Relaxed point defects in WO3 (P21/c)

Each is one defect in a periodic cell, named by the atoms that it adds and removes. Nearby atoms may have rearranged, and its site needn't be the most stable one. Unless it was free, the lattice is the bulk crystal's, which may come from another functional.

Ta in place of one W atom (O48TaW15, charge +2, atomic moments summing to 0.8 μB), loosely relaxed in HSE06:
64
Lattice="7.3412 -7.5537 -0.0122 -7.3412 -7.5537 0.0122 7.235 0 -7.7516" pbc="T T T"
O 8.875 -11.572 -7.689
O 5.562 -11.053 -7.743
O 8.9 -3.999 -7.694
O 5.605 -7.671 -7.627
W 1.807 -7.779 -6.06
W 9.112 -7.773 -6.074
O 3.618 -11.625 -5.972
W 5.359 -11.015 -6.006
O 2.055 -9.53 -5.979
O 9.296 -9.537 -6.011
O 10.911 -7.337 -5.982
O 3.611 -7.228 -5.954
O 5.766 -5.622 -5.965
O 3.593 -4.076 -5.995
W 5.402 -3.754 -6.043
Ta 5.466 -0.236 -5.949
O 5.669 -13.188 -5.733
O 5.079 -9.305 -5.657
O 8.845 -5.749 -5.651
O 7.213 -11.11 -5.62
O -0.022 -7.844 -5.556
O 7.229 -7.814 -5.552
W 5.452 -7.364 -5.55
O 1.51 -5.753 -5.627
O 7.265 -3.511 -5.636
W 1.725 -11.547 -5.538
W 1.701 -3.998 -5.545
O 5.101 -1.972 -5.481
O 5.479 -13.756 -4.558
O 5.252 -11.338 -3.911
O 2.02 -7.797 -3.899
O 9.27 -7.796 -3.948
O 5.29 -3.967 -3.88
O 1.957 -11.323 -3.821
O 5.232 -7.244 -3.798
O 1.948 -3.759 -3.835
O -0.104 -7.376 -2.275
W 5.485 -11.118 -2.188
O 5.649 -9.357 -2.166
O -1.688 -9.341 -2.22
W 1.744 -7.772 -2.183
W 9.12 -7.769 -2.211
O 7.308 -7.339 -2.164
W 5.492 -3.562 -2.196
O -0.036 -11.523 -2.06
O -0.041 -3.961 -2.079
O 2.032 -13.303 -2.004
O 1.982 -5.747 -2.004
O 1.6 -9.507 -1.856
O -3.616 -7.739 -1.926
O 1.619 -1.951 -1.865
W 5.428 -7.333 -1.826
W 1.828 -11.565 -1.674
O 3.649 -11.14 -1.714
O 3.644 -7.725 -1.724
O -2.017 -5.621 -1.692
O 5.299 -5.592 -1.672
W 1.826 -4 -1.678
O 3.649 -3.58 -1.743
W -1.856 -7.378 -1.567
O 5.775 -7.763 -0.045
O -5.626 -7.56 -0.035
O 1.583 -7.543 -0.038
O -1.667 -3.502 -0.004

Ta in place of one W atom (O48TaW15, charge +1), loosely relaxed in HSE06:
64
Lattice="7.3412 -7.5537 -0.0122 -7.3412 -7.5537 0.0122 7.235 0 -7.7516" pbc="T T T"
O 8.867 -11.572 -7.696
O 5.593 -11.247 -7.73
O 5.606 -7.598 -7.667
O 8.889 -3.989 -7.698
O 5.604 -3.524 -7.722
O 10.847 -7.373 -6.216
W 1.761 -7.818 -6.087
W 9.055 -7.801 -6.136
O 3.614 -11.669 -5.956
W 5.4 -11.134 -5.99
O 2.044 -9.571 -5.982
O 9.28 -9.554 -6.028
O 3.6 -7.308 -5.987
O 3.599 -4.043 -5.997
W 5.419 -3.682 -5.995
Ta 12.758 -7.604 -5.881
O 5.126 -9.397 -5.771
O 5.691 -5.623 -5.846
O 1.542 -5.775 -5.656
O 8.832 -5.773 -5.686
O 7.259 -11.105 -5.61
O -0.018 -7.883 -5.584
O 7.203 -7.833 -5.57
W 5.413 -7.385 -5.552
O 7.269 -3.541 -5.606
O 5.802 -13.178 -5.506
W 1.756 -11.578 -5.539
W 1.73 -4.021 -5.543
O 5.126 -1.893 -5.545
O 5.18 -13.903 -4.391
O 9.3 -7.773 -3.995
O 5.25 -11.242 -3.86
O 2.037 -7.791 -3.913
O 5.267 -3.838 -3.869
O 1.977 -11.363 -3.82
O 5.198 -7.392 -3.804
O 1.985 -3.794 -3.828
W 9.142 -7.758 -2.258
O -0.091 -7.351 -2.311
W 1.768 -7.774 -2.193
O 7.328 -7.339 -2.212
O -0.028 -11.538 -2.079
W -1.854 -11.099 -2.15
W 5.483 -11.096 -2.141
O -1.654 -9.337 -2.096
O -0.021 -3.934 -2.085
O 2.048 -13.305 -1.991
O 5.679 -9.333 -2.011
O -3.583 -7.703 -1.995
O 2.001 -5.744 -1.991
O 1.596 -9.516 -1.896
O 1.654 -1.942 -1.917
W 5.451 -7.328 -1.789
O 5.272 -5.585 -1.841
W 1.821 -11.564 -1.678
O 3.648 -11.111 -1.691
O 3.642 -7.736 -1.688
O -2 -5.55 -1.659
W 1.825 -3.995 -1.684
O 3.654 -3.557 -1.703
W -1.831 -7.312 -1.611
O -5.632 -7.602 -0.067
O 1.459 -7.579 -0.093
O 5.812 -7.456 -0.014

Ta in place of one W atom (O48TaW15, atomic moments summing to 0.8 μB), loosely relaxed in HSE06:
64
Lattice="7.3412 -7.5537 -0.0122 -7.3412 -7.5537 0.0122 7.235 0 -7.7516" pbc="T T T"
O 8.867 -11.554 -7.712
O 5.577 -7.589 -7.67
O 8.864 -4.008 -7.714
W 5.396 -11.133 -6.062
W 9.116 -7.755 -6.054
W 5.389 -3.571 -6.056
O 3.58 -11.563 -6.021
O 2 -9.518 -5.991
O 9.362 -9.51 -6.006
W 1.78 -7.759 -6.046
O 3.587 -7.294 -5.951
O 3.592 -4.039 -6.024
O 5.728 -13.07 -5.926
O 5.691 -5.615 -5.861
Ta 5.486 -14.886 -5.797
O 10.896 -7.253 -5.84
O 5.152 -1.84 -5.76
O 5.169 -9.373 -5.715
O 7.284 -11.027 -5.626
O 7.268 -7.814 -5.606
W 5.455 -7.359 -5.58
O 1.521 -5.727 -5.634
O 8.832 -5.731 -5.642
O 7.264 -3.519 -5.625
W 1.726 -11.529 -5.546
O -0.028 -7.804 -5.505
W 1.725 -3.968 -5.545
O 5.25 -11.364 -3.903
O 1.983 -7.79 -3.897
O 9.25 -7.801 -3.911
O 5.254 -3.782 -3.91
O 1.978 -11.304 -3.826
O -1.987 -7.347 -3.759
O 5.272 -7.345 -3.821
O 1.987 -3.746 -3.826
W 5.494 -11.13 -2.189
W 1.772 -7.775 -2.166
W 9.109 -7.775 -2.173
W 5.495 -3.555 -2.191
O -0.035 -11.576 -2.12
O -1.627 -9.358 -2.067
O 5.711 -9.366 -2.118
O -0.045 -7.294 -2.139
O 7.307 -7.291 -2.135
O -0.029 -4.019 -2.129
O 2.063 -13.295 -2.009
O 2.062 -5.744 -2.014
O 1.544 -9.51 -1.86
O -3.68 -7.781 -1.799
O 3.647 -7.801 -1.765
W 5.441 -7.344 -1.78
O 5.235 -5.59 -1.787
O 1.557 -1.958 -1.848
W 1.831 -11.556 -1.696
O 3.637 -11.078 -1.73
O -2.096 -5.578 -1.699
W 1.831 -4.004 -1.697
O 3.64 -3.532 -1.728
W -1.885 -7.338 -1.64
O -1.642 -11.096 -0.047
O 5.695 -7.593 -0.016
O -5.693 -7.534 -0.022
O 1.686 -7.522 -0.035
O -1.628 -3.566 -0.042

Ta in place of one W atom (O48TaW15, charge -1), loosely relaxed in HSE06:
64
Lattice="7.3412 -7.5537 -0.0122 -7.3412 -7.5537 0.0122 7.235 0 -7.7516" pbc="T T T"
O 8.855 -11.561 -7.72
O 5.598 -7.589 -7.728
O 12.96 -7.566 -7.735
O 8.849 -4.016 -7.721
W 5.408 -11.157 -6.07
W 1.761 -7.769 -6.067
W 9.119 -7.756 -6.086
W 5.401 -3.578 -6.055
O 3.579 -11.564 -6.048
O 1.995 -9.533 -6.016
O 9.348 -9.52 -6.017
O 3.591 -7.318 -6.006
O 10.881 -7.27 -6.028
O 3.594 -4.026 -6.049
O 5.709 -13.067 -5.869
O 5.677 -5.608 -5.891
O 5.189 -9.39 -5.725
O 5.162 -1.845 -5.719
W 1.74 -11.53 -5.556
O 7.289 -11.047 -5.619
O 7.263 -7.798 -5.598
W 5.447 -7.364 -5.588
O 1.542 -5.728 -5.637
O 8.85 -5.734 -5.644
W 1.737 -3.967 -5.553
O 7.269 -3.53 -5.614
O -0.018 -7.809 -5.54
Ta -1.892 -7.337 -5.54
O 5.231 -11.345 -3.9
O 2.019 -7.792 -3.91
O 9.327 -7.799 -3.922
O 5.241 -3.821 -3.915
O 2.003 -11.301 -3.837
O 5.247 -7.331 -3.841
O 2.006 -3.742 -3.834
O -2.107 -7.299 -3.729
W 5.496 -11.122 -2.192
W 1.774 -7.778 -2.176
W 9.117 -7.781 -2.185
O 7.314 -7.303 -2.172
O -0.027 -4.012 -2.151
W 5.495 -3.573 -2.199
O -0.027 -11.564 -2.145
O -1.647 -9.371 -2.112
O 5.703 -9.356 -2.112
O -0.014 -7.306 -2.141
O 2.058 -13.287 -2.027
O 2.065 -5.736 -2.026
O 1.56 -9.522 -1.877
O 1.554 -1.968 -1.867
O 5.255 -5.581 -1.767
W 1.833 -11.551 -1.703
O 3.641 -11.082 -1.714
O -3.716 -7.778 -1.694
O 3.646 -7.783 -1.725
W -1.897 -7.332 -1.711
W 5.456 -7.347 -1.697
O -2.083 -5.56 -1.709
W 1.833 -4.001 -1.705
O 3.641 -3.535 -1.72
O -1.619 -11.102 -0.057
O 1.616 -7.538 -0.055
O -5.732 -7.527 -0.036
O -1.608 -3.54 -0.041
